Relaxed structures from a DFT study of an O vacancy near the interface of SiO2 on 4H-SiC(1-100)

They can include metastable forms and reference structures, such as a clean host or a free molecule. Learned potentials proposed many of the starting structures, and made any amorphous part.

A periodic cell (C80H4O68Si112), relaxed in HSE06:
264
Lattice="12.3112 0 0 0 10.0772 0 -0.1149 0.7693 25.09" pbc="T T T"
Si 7.626 5.158 0.213
Si 4.53 5.277 0.188
C 7.76 7.062 0.229
C 1.491 7.181 0.237
C 4.61 7.189 0.169
H 3.043 10.026 0.188
Si 1.481 5.293 0.328
Si 10.751 5.141 0.368
C 10.741 7.033 0.372
Si 3.031 2.784 1.128
C 9.157 4.535 1.149
C 6.075 4.57 1.071
Si 3.059 7.759 1.135
Si 6.167 7.765 1.074
Si 12.301 2.644 1.172
Si 6.101 2.685 1.155
Si 9.191 2.69 1.244
C 12.304 4.532 1.188
C 3.038 4.676 1.196
Si 9.218 7.75 1.217
Si 12.284 7.756 1.186
C 3.049 9.626 1.21
C 6.173 9.649 1.179
C 9.198 9.647 1.199
C 12.242 9.634 1.207
Si 4.598 0.199 2.035
C 1.536 2.084 2.04
C 4.554 2.097 2.014
Si 1.506 0.191 2.053
Si 7.671 0.185 2.105
Si 10.731 0.181 2.109
C 7.639 2.081 2.082
C 10.751 2.075 2.085
Si 6.116 5.213 2.888
Si 9.188 5.207 2.93
C 3.06 7.136 2.926
C 6.155 7.112 2.87
C 12.293 7.098 2.948
Si 3.052 5.249 2.958
Si 12.29 5.197 2.958
C 9.217 7.103 2.965
Si 1.522 2.704 3.823
Si 4.577 2.706 3.805
Si 7.66 2.703 3.839
Si 10.751 2.7 3.844
C 4.592 4.597 3.815
C 7.651 4.591 3.813
C 10.736 4.587 3.827
Si 1.521 7.744 3.83
Si 4.611 7.749 3.792
Si 7.673 7.731 3.823
Si 10.758 7.728 3.846
C 1.509 9.632 3.831
C 4.604 9.638 3.815
C 1.519 4.594 3.85
C 7.678 9.62 3.859
C 10.746 9.617 3.864
Si -0.021 0.182 4.729
Si 3.057 0.182 4.706
Si 6.133 0.184 4.716
Si 9.213 0.179 4.742
C -0.02 2.079 4.716
C 3.052 2.078 4.706
C 6.12 2.078 4.697
C 9.209 2.076 4.724
Si 1.516 5.224 5.622
Si 4.598 5.225 5.59
Si 7.669 5.224 5.593
Si 10.747 5.223 5.603
C 1.522 7.119 5.614
C 4.609 7.122 5.58
C 7.679 7.115 5.599
C 10.758 7.113 5.617
Si -0.025 2.705 6.487
Si 3.052 2.703 6.475
Si 6.134 2.702 6.463
Si 9.219 2.704 6.496
C 3.063 4.594 6.5
C 6.13 4.59 6.47
C 9.215 4.593 6.487
C 12.279 4.594 6.503
Si -0.019 7.74 6.508
Si 3.07 7.74 6.488
Si 6.145 7.743 6.479
Si 9.219 7.741 6.497
C -0.02 9.628 6.503
C 3.058 9.629 6.485
C 6.143 9.63 6.487
C 9.225 9.63 6.511
C 4.599 2.076 7.329
C 1.507 2.078 7.36
C 7.674 2.078 7.356
C 10.761 2.087 7.399
Si 1.518 10.261 7.377
Si 4.601 10.258 7.357
Si 7.684 10.262 7.377
Si 10.763 10.265 7.401
Si 6.136 5.224 8.236
C 6.16 7.116 8.249
Si -0.037 5.225 8.284
Si 3.067 5.222 8.284
Si 9.222 5.227 8.265
C -0.024 7.118 8.292
C 3.077 7.117 8.275
C 9.225 7.12 8.273
Si 1.5 2.697 9.126
Si 4.607 2.704 9.08
Si 7.678 2.707 9.123
C 1.502 4.587 9.149
C 7.67 4.595 9.098
Si 4.64 7.732 9.147
C 4.614 9.615 9.122
C 7.698 9.633 9.149
Si 10.766 2.712 9.187
C 4.622 4.594 9.168
C 10.741 4.605 9.212
Si 1.528 7.742 9.154
Si 7.69 7.748 9.158
Si 10.745 7.748 9.187
C 1.516 9.629 9.156
C 10.772 9.637 9.18
C 3.067 2.046 9.908
C 6.124 2.07 9.957
C 9.211 2.08 10.021
Si 3.078 10.227 10.003
Si 6.146 10.263 9.995
C 0 2.097 10.107
Si -0.006 10.27 10.086
Si 9.235 10.274 10.051
Si 7.666 5.235 10.843
Si 1.498 5.235 10.913
C 1.535 7.126 10.93
C 4.69 7.115 10.935
C 7.7 7.135 10.944
Si 4.666 5.222 10.978
Si 10.732 5.258 11.017
C 10.728 7.152 10.994
Si 3.054 2.702 11.603
Si 6.085 2.677 11.707
C 3.05 4.589 11.736
Si 9.228 2.686 11.791
C 9.137 4.565 11.781
Si 3.129 7.697 11.768
Si -0.012 7.762 11.807
Si 6.2 7.808 11.846
C 3.098 9.57 11.782
C 6.161 9.681 11.763
C 9.245 9.699 11.844
Si 0.005 2.753 11.921
C -0.029 4.648 11.92
C 6.224 4.55 11.851
Si 9.195 7.822 11.879
C 0.005 9.626 11.886
C 1.635 2.057 12.647
C 4.532 2.095 12.583
C 7.621 2.126 12.632
Si 4.611 10.283 12.643
C 10.755 2.088 12.713
Si 1.599 10.23 12.677
Si 7.67 10.337 12.672
Si 10.791 10.294 12.799
O 8.711 4.95 13.132
O 3.294 6.925 13.22
O 12.248 7.099 13.306
Si 3.001 5.336 13.439
Si 7.171 4.451 13.51
O 6.425 7.522 13.479
O 9.004 7.577 13.514
Si 0.096 5.504 13.604
H 10.689 2.481 13.736
O 2.141 2.53 13.929
O 7.333 2.841 13.868
H 4.649 9.831 14.048
Si 3.78 2.783 14.116
O 1.577 5.251 14.182
O 1.798 9.743 14.207
O 7.641 9.742 14.191
O 4.013 4.407 14.315
Si 7.7 8.118 14.353
O 10.883 9.839 14.378
O 6.651 5.127 14.846
O 11.402 5.075 14.79
O 4.228 2.093 15.48
Si 1.867 9.028 15.647
O 2.905 7.78 15.727
O 0.352 8.535 15.94
Si 11.282 9.379 15.886
O 7.737 7.868 15.958
Si 11.377 4.622 16.34
O 11.106 3.025 16.379
Si 6.144 5.167 16.375
O 5.14 6.431 16.487
O 10.114 8.53 16.576
O 2.379 10.125 16.733
O 11.536 0.557 16.859
Si 4.237 2.841 16.915
Si 4.059 7.553 16.853
O 5.511 3.802 16.955
O 2.973 3.826 17.105
O 0.48 4.886 17.111
O 10.158 5.328 17.102
O 4.709 9.041 17.134
O 7.472 5.266 17.232
Si 8.672 8.289 17.256
Si 11.723 2.004 17.469
Si 3.663 10.167 17.732
O 0.949 2.401 17.772
Si 1.555 3.906 17.848
O 4.257 1.583 17.934
Si 8.837 5.459 18.016
O 8.17 9.604 18.094
O 3.284 7.14 18.217
O 8.785 7.07 18.348
O 10.993 2.169 18.898
O 8.849 4.309 19.164
O 3.219 9.63 19.192
O 1.825 4.372 19.367
Si 3.297 8.048 19.563
Si 8.264 10.087 19.68
O 8.052 1.694 19.908
O 4.748 7.782 20.221
Si 8.595 3.227 20.372
O 1.958 7.691 20.367
O 11.529 8.174 20.359
Si 11.281 2.193 20.499
O 7.062 9.215 20.46
Si 10.438 9.402 20.67
Si 1.2 4.37 20.857
O 11.376 10.718 20.947
O 0.249 3.058 20.959
O 0.362 5.762 21.026
Si 0.509 7.391 21.026
O 9.988 2.916 21.13
Si 6.091 8.036 21.087
O 6.867 6.615 21.265
O 7.784 4.151 21.471
O 2.416 4.184 21.946
O 9.581 9.001 21.984
Si 7.774 5.623 22.185
O 9.199 6.433 22.355
O 0.606 7.922 22.541
O 5.51 8.358 22.555
Si 9.338 7.886 23.092
O 2.937 8.955 23.124
Si 2.733 4.522 23.498
Si 1.398 8.786 23.632
Si 4.474 8.929 23.629
O 7.311 5.455 23.742
O 0.764 10.3 23.693
O 4.086 5.426 23.767
O 4.961 10.494 23.766
O 7.648 0.896 23.886
O 10.495 0.866 23.916
O 1.45 5.427 23.921
O 7.979 8.226 23.949
H 10.684 5.493 24.047
O 10.626 8.105 24.056
Si 11.985 1.032 24.58
Si 6.173 1.112 24.577
Si 9.072 1.201 24.625
O 2.854 3.273 24.57
O -0.089 2.648 24.784
O 5.962 2.719 24.768
O 9.084 2.821 24.836

A periodic cell (C160H8O137Si224, charge +2), relaxed in HSE06:
529
Lattice="12.3112 10.0772 0 -12.3112 10.0772 0 -0.1149 0.7693 25.09" pbc="T T T"
C 7.777 7.088 0.147
C -7.71 7.195 0.132
Si -4.678 5.177 0.222
Si 4.516 5.281 0.183
C -4.548 7.081 0.21
C 4.594 7.197 0.177
H 3.027 10.032 0.186
H -9.272 10.061 0.18
Si -4.685 15.253 0.176
Si 4.538 15.354 0.182
C 1.461 17.276 0.184
Si 1.474 5.301 0.337
C 1.484 7.189 0.258
Si 1.483 15.37 0.297
C -1.567 17.121 0.341
Si -1.561 5.161 0.379
C -1.57 7.052 0.39
Si -1.569 15.223 0.356
Si 6.166 7.779 1.046
C -6.235 14.664 1.042
Si 3.022 2.792 1.139
Si -9.255 7.772 1.113
Si -6.149 7.778 1.056
Si -6.219 12.772 1.139
Si 6.096 12.773 1.149
Si 3.023 12.865 1.142
C -3.163 14.628 1.127
C 6.077 14.66 1.064
Si -3.126 2.707 1.246
Si -0.023 2.676 1.194
C -3.155 4.55 1.152
C -0.013 4.553 1.202
C 3.031 4.683 1.197
Si -3.1 7.768 1.218
Si -0.033 7.769 1.21
Si 3.047 7.768 1.155
Si 9.213 7.768 1.176
C -9.275 9.639 1.194
C -0.079 9.646 1.209
C 3.041 9.636 1.21
C -6.152 9.659 1.163
C -3.123 9.662 1.193
C 6.167 9.66 1.165
C 9.192 9.662 1.187
Si -0.018 12.726 1.165
Si -3.132 12.779 1.234
C -0.007 14.62 1.158
C 3.032 14.766 1.178
Si -0.045 17.85 1.181
C -0.083 19.729 1.204
C 1.524 2.096 2.042
Si -7.721 10.287 2.03
Si 4.59 10.286 2.034
C -7.763 12.186 2.008
C 1.526 12.171 2.039
C 4.55 12.186 2.011
C -1.572 2.09 2.09
Si -10.812 10.283 2.056
Si -4.652 10.273 2.098
Si -1.592 10.271 2.109
Si 1.497 10.277 2.057
Si 7.662 10.274 2.101
Si 10.716 10.276 2.117
C -4.684 12.17 2.069
C -1.571 12.167 2.074
C 7.632 12.169 2.073
C -6.167 7.122 2.85
C 6.156 7.122 2.842
Si -6.202 5.223 2.886
Si -3.129 5.22 2.936
Si 6.112 5.222 2.874
C 3.052 7.143 2.933
Si -3.133 15.295 2.916
Si -0.026 15.282 2.943
Si 3.043 15.335 2.948
C -3.102 17.193 2.926
C -0.025 17.186 2.928
C 3.046 17.223 2.898
Si -0.028 5.213 2.973
Si 3.045 5.257 2.962
C -3.105 7.115 2.961
C -0.025 7.11 2.962
Si 1.512 2.714 3.829
C -4.669 4.599 3.808
C -1.584 4.598 3.83
C 4.589 4.607 3.806
Si -4.651 7.742 3.817
Si 7.667 7.741 3.808
Si -7.711 7.759 3.778
Si 1.513 7.754 3.842
Si 4.607 7.757 3.787
C -10.813 9.641 3.823
C -7.72 9.646 3.804
C -4.647 9.63 3.849
C 1.5 9.641 3.831
C 4.597 9.645 3.809
C 7.669 9.628 3.849
Si -7.74 12.793 3.803
Si -4.662 12.788 3.832
Si -1.572 12.786 3.838
Si 1.511 12.788 3.823
Si 4.57 12.792 3.805
Si 7.65 12.789 3.838
C -4.667 14.678 3.798
C -1.583 14.676 3.808
C 1.51 14.68 3.836
C 4.581 14.684 3.804
Si -1.566 17.814 3.832
Si 1.512 17.831 3.82
Si -1.572 2.712 3.852
C 1.513 4.602 3.853
Si -1.565 7.74 3.851
C -1.577 9.628 3.861
C 10.734 9.625 3.859
Si -0.032 0.19 4.728
C -0.031 2.086 4.715
Si -9.264 10.267 4.702
Si -6.19 10.269 4.711
Si -3.111 10.265 4.738
Si -0.033 10.267 4.729
Si 3.048 10.266 4.706
Si 6.124 10.268 4.713
Si 9.201 10.264 4.741
C -9.267 12.163 4.702
C -6.201 12.163 4.691
C -3.114 12.163 4.715
C -0.032 12.165 4.71
C 3.043 12.162 4.7
C 6.111 12.162 4.692
C 9.197 12.161 4.722
Si -4.654 5.23 5.592
Si -1.575 5.231 5.608
Si 1.507 5.231 5.628
Si 4.59 5.231 5.587
C -7.718 7.128 5.563
C -4.647 7.122 5.59
C -1.566 7.12 5.618
C 1.513 7.125 5.618
C 4.602 7.127 5.572
C 7.67 7.122 5.583
Si -4.652 15.307 5.585
Si -1.575 15.306 5.593
Si 1.504 15.307 5.614
Si 4.585 15.308 5.583
C -1.567 17.196 5.601
C 1.51 17.202 5.598
Si -0.037 2.711 6.49
C -3.11 4.598 6.485
C -0.043 4.6 6.503
C 3.055 4.6 6.498
Si -6.182 7.749 6.47
Si -3.107 7.747 6.494
Si -0.032 7.746 6.51
Si 3.061 7.745 6.488
Si 6.136 7.748 6.474
C -9.266 9.634 6.476
C -6.183 9.636 6.478
C -3.101 9.636 6.504
C -0.032 9.634 6.5
C 3.047 9.633 6.482
C 6.131 9.635 6.481
C 9.212 9.634 6.505
Si -9.269 12.786 6.475
Si -6.188 12.785 6.46
Si -3.105 12.786 6.491
Si -0.038 12.787 6.484
Si 3.04 12.785 6.472
Si 6.122 12.784 6.461
Si 9.206 12.786 6.497
C -6.19 14.673 6.463
C -3.107 14.676 6.477
C -0.045 14.677 6.492
C 3.05 14.676 6.49
C 6.117 14.672 6.462
Si -3.105 17.823 6.489
Si -0.033 17.822 6.498
Si 3.056 17.823 6.478
C -0.032 19.71 6.497
C -7.724 12.158 7.325
C 4.586 12.156 7.324
C -1.563 2.09 7.396
C 1.496 2.082 7.357
Si -10.805 10.265 7.373
Si -7.724 10.263 7.353
Si -4.642 10.267 7.37
Si -1.563 10.269 7.397
Si 1.505 10.264 7.377
Si 4.589 10.261 7.356
Si 7.67 10.265 7.373
Si 10.75 10.268 7.396
C -4.649 12.16 7.35
C -1.564 12.168 7.393
C 1.494 12.158 7.354
C 7.661 12.158 7.353
C -6.169 7.118 8.237
C 6.147 7.118 8.244
Si -6.188 15.304 8.233
Si 6.12 15.304 8.231
Si -3.103 5.23 8.264
Si -0.05 5.228 8.286
Si 3.056 5.225 8.286
C -3.102 7.123 8.267
C -0.038 7.12 8.292
C 3.065 7.119 8.275
Si -3.102 15.307 8.259
Si -0.051 15.304 8.277
Si 3.052 15.301 8.277
C -3.101 17.2 8.265
C -0.039 17.197 8.281
C 3.06 17.196 8.262
Si 1.487 2.698 9.126
C -4.657 4.595 9.092
Si -7.69 7.733 9.135
Si -4.638 7.75 9.146
Si 4.627 7.733 9.147
C -10.809 9.629 9.15
C -7.715 9.617 9.116
C -4.631 9.635 9.14
C 4.598 9.616 9.121
C 7.681 9.633 9.143
Si -7.717 12.784 9.079
Si -4.648 12.786 9.119
Si 1.485 12.774 9.123
Si 4.592 12.782 9.075
Si 7.662 12.786 9.12
C -4.654 14.674 9.094
C 1.488 14.664 9.142
Si 1.513 17.82 9.146
Si -1.559 2.714 9.185
C -1.584 4.605 9.211
C 1.49 4.588 9.15
C 4.611 4.596 9.167
Si -1.582 7.749 9.184
Si 1.514 7.742 9.157
Si 7.676 7.748 9.155
C -1.556 9.638 9.175
C 1.501 9.629 9.155
C 10.758 9.637 9.174
Si -1.56 12.79 9.182
C -1.584 14.683 9.206
C 4.607 14.671 9.161
Si -1.581 17.825 9.181
C -9.258 12.123 9.908
C 3.052 12.122 9.904
Si -9.25 10.227 10.001
Si 3.061 10.226 10.005
Si -6.182 10.265 9.987
Si -3.095 10.275 10.043
Si 6.13 10.263 9.991
Si 9.217 10.273 10.04
C -6.201 12.148 9.954
C 6.108 12.146 9.953
C -3.116 12.158 10.015
C 9.196 12.156 10.015
C -0.014 2.096 10.106
Si -0.024 10.268 10.084
C -0.015 12.173 10.102
Si -0.019 20.347 10.079
Si -4.661 5.234 10.837
Si -4.661 15.31 10.841
Si 1.483 5.232 10.918
C -7.644 7.113 10.919
C -4.631 7.133 10.929
C 1.518 7.123 10.935
C 4.674 7.114 10.937
C 7.683 7.133 10.945
Si 1.483 15.31 10.908
C 1.519 17.2 10.922
Si 4.652 5.22 10.979
Si -1.594 5.256 11.017
C -1.601 7.149 10.991
Si -1.594 15.332 11.012
Si 4.649 15.297 10.97
C -1.6 17.227 10.99
Si -9.273 12.774 11.604
Si 3.035 12.775 11.599
C 3.037 4.584 11.738
Si -6.241 12.753 11.706
Si 6.067 12.755 11.701
C 3.036 14.662 11.732
C -3.19 4.563 11.777
Si 3.113 7.693 11.772
Si -6.135 7.804 11.821
Si -0.033 7.755 11.812
Si 6.183 7.807 11.848
C -9.232 9.566 11.782
C 3.076 9.567 11.789
C -6.17 9.678 11.753
C -3.089 9.696 11.834
C 6.142 9.679 11.762
C 9.222 9.693 11.83
Si -3.101 12.761 11.786
Si 9.212 12.762 11.784
C -3.189 14.64 11.777
C 6.208 14.627 11.847
Si -0.027 17.834 11.8
Si 3.112 17.77 11.76
Si -0.01 2.746 11.921
C -0.046 4.642 11.928
Si -3.138 7.819 11.866
C -0.019 9.621 11.884
Si -0.013 12.826 11.915
C -6.1 14.627 11.855
C -0.044 14.723 11.918
Si -3.134 17.895 11.876
C -0.01 19.699 11.878
Si -7.716 10.277 12.638
Si 4.592 10.281 12.642
C 1.615 12.129 12.643
C -7.793 12.167 12.583
C -4.705 12.199 12.63
C 4.515 12.17 12.582
C 7.605 12.203 12.622
C 1.619 2.049 12.651
C -1.574 2.077 12.711
Si -10.731 10.221 12.68
Si 1.57 10.224 12.677
Si -4.662 10.332 12.664
Si 7.652 10.341 12.658
C -1.574 12.163 12.707
Si -1.549 10.292 12.789
Si 10.766 10.282 12.771
O -3.612 4.938 13.131
O -3.609 15.028 13.13
O 3.286 6.919 13.224
O 3.282 16.997 13.213
O -0.089 7.086 13.313
O -0.075 17.172 13.301
Si 2.99 5.33 13.44
Si 2.99 15.409 13.433
O -5.928 7.499 13.451
O 6.409 7.532 13.493
O -3.342 7.564 13.497
Si -5.146 14.524 13.511
Si 7.159 14.519 13.501
O -3.326 17.66 13.521
Si 0.082 5.493 13.615
Si 0.088 15.577 13.6
H -1.645 2.469 13.734
H -1.643 12.556 13.729
O 2.127 2.522 13.934
O 2.119 12.602 13.926
O -4.987 12.914 13.869
O 7.317 12.909 13.864
H -7.678 9.824 14.043
H 4.63 9.832 14.049
Si -8.544 12.853 14.115
Si 3.757 12.855 14.11
O 1.567 5.247 14.186
O -10.551 9.722 14.217
O -4.704 9.723 14.179
O 1.732 9.73 14.215
O 7.626 9.761 14.188
O 1.567 15.325 14.181
O 4.003 4.4 14.321
Si -4.657 8.097 14.319
Si 7.687 8.141 14.346
O 10.823 9.77 14.338
O 3.996 14.478 14.319
O -1.486 9.838 14.369
O -0.901 5.049 14.827
O -5.664 5.106 14.849
O -0.904 15.154 14.806
O -5.64 15.195 14.866
O -8.104 12.158 15.482
O 4.18 12.158 15.483
Si 1.768 9.006 15.648
Si 1.822 19.063 15.646
O 2.814 7.759 15.724
O 2.857 17.807 15.724
Si -1.03 19.486 15.841
O -4.657 7.817 15.916
Si -1.122 9.409 15.89
O 0.301 18.565 15.937
O 7.744 7.937 15.978
O 0.248 8.532 15.958
Si -0.935 4.689 16.398
Si -0.953 14.739 16.361
Si -6.193 15.234 16.376
Si 6.147 15.203 16.374
O -7.186 6.378 16.494
O 5.087 6.409 16.454
O -1.271 13.158 16.461
O -1.299 3.12 16.579
O -2.348 8.66 16.602
O 11.674 10.743 16.634
O 2.302 10.091 16.746
O -2.222 18.813 16.696
Si -8.279 7.499 16.821
Si 3.994 7.521 16.813
O -9.982 10.064 16.762
O -0.805 10.677 16.826
Si -8.08 12.893 16.918
Si 4.217 12.9 16.913
O 5.517 13.831 16.96
O -6.8 13.856 16.963
O 2.979 3.814 17.129
O 0.501 4.93 17.141
O -2.123 5.484 17.136
O -7.641 8.99 17.112
O 4.653 9.01 17.112
O 2.984 13.916 17.146
O -2.176 15.509 17.075
O -4.827 5.189 17.239
Si -3.804 8.348 17.223
O 0.463 14.985 17.156
Si 8.661 8.328 17.274
O -4.893 15.409 17.28
Si -0.573 1.995 17.474
Si -0.599 12.096 17.477
Si -8.672 10.121 17.722
Si 3.6 10.134 17.711
O 0.956 12.476 17.71
O 0.925 2.452 17.843
Si 1.543 13.976 17.847
Si 1.567 3.941 17.872
O -8.084 11.617 17.927
O 4.237 11.616 17.924
Si -3.481 5.535 18
O -4.523 9.629 17.965
Si -3.492 15.585 18.003
O 3.236 7.101 18.189
O 8.102 9.661 18.202
O 3.271 17.159 18.206
O -3.66 7.13 18.329
O -3.551 17.207 18.367
O -1.293 1.813 18.92
O -1.24 12.238 18.947
O -3.417 14.426 19.14
O -3.382 4.349 19.16
O -9.065 9.553 19.205
O 3.204 9.583 19.188
O 1.852 4.39 19.396
O 1.799 14.381 19.396
Si -8.818 7.982 19.527
Si 3.274 7.995 19.533
Si -4.272 10.207 19.49
Si 7.582 10.331 19.538
O -2.704 9.802 19.624
O -4.414 11.864 19.764
O 7.814 11.875 19.86
O -7.317 7.731 20.015
O -0.32 18.17 20.14
O 4.735 7.707 20.174
Si -3.751 13.313 20.303
O 2.023 7.6 20.433
O -0.649 8.147 20.376
Si 8.619 13.386 20.362
Si -0.983 2.056 20.486
O -5.248 9.334 20.497
O 6.822 9.343 20.511
Si -1.028 12.236 20.548
O 2.367 17.591 20.6
Si -1.645 9.381 20.761
O 0.186 3.067 20.897
Si 1.2 4.343 20.87
Si 1.268 14.341 20.912
Si 0.845 17.343 20.945
O -2.388 2.645 21.043
O 0.36 5.72 21.08
Si 0.576 7.331 21.088
Si 5.98 7.975 21.127
Si -6.135 8.072 21.056
O -0.773 10.72 21.058
O 11.695 10.653 21.086
O -2.407 12.874 21.096
O 0.194 13.159 21.067
O 6.918 6.676 21.235
O 0.538 15.803 21.17
O -5.317 6.689 21.288
Si -0.834 19.18 21.323
O -4.543 14.253 21.406
O 7.88 14.277 21.493
O -2.347 18.903 21.792
O 2.386 4.118 21.975
O -2.643 8.995 21.962
O 2.495 14.152 21.969
Si -4.521 15.7 22.149
Si -4.457 5.679 22.223
O -3.079 16.488 22.287
O 0.464 18.397 22.299
O -3.022 6.444 22.399
O -6.899 8.341 22.449
O 0.626 7.887 22.587
O 5.436 8.286 22.582
Si -2.891 17.93 23.017
Si -2.922 7.923 23.102
O -9.414 8.97 23.092
O 2.915 8.989 23.138
Si 2.717 4.51 23.516
Si 2.776 14.573 23.511
Si -7.848 8.926 23.593
O -4.972 5.469 23.745
Si 1.385 8.795 23.668
Si 4.437 8.936 23.661
O 0.743 10.301 23.696
O -11.561 10.395 23.698
O -7.347 10.479 23.731
O 4.985 10.482 23.731
O -4.986 15.548 23.697
Si 1.395 18.983 23.667
O 4.068 5.423 23.762
O 8.056 8.246 23.839
O 4.125 15.477 23.764
O 1.439 5.427 23.929
O -4.316 8.234 23.92
O 10.484 10.946 23.896
O -4.674 10.979 23.875
O -1.829 10.962 23.909
O 7.647 10.986 23.867
O 1.502 15.54 23.867
H -1.642 15.586 24.029
O -1.623 18.17 24.008
H -1.612 5.513 24.06
O -1.657 8.157 24.082
Si -0.359 1.093 24.614
O 2.84 3.264 24.583
Si -0.341 11.118 24.583
Si -6.15 11.194 24.563
Si 6.169 11.2 24.57
Si -3.252 11.293 24.619
Si 9.06 11.299 24.626
O 2.847 13.341 24.587
O -0.129 2.698 24.791
O -0.094 12.735 24.776
O -6.37 12.8 24.751
O 5.955 12.806 24.756
O -3.245 12.914 24.822
O 9.087 12.914 24.829
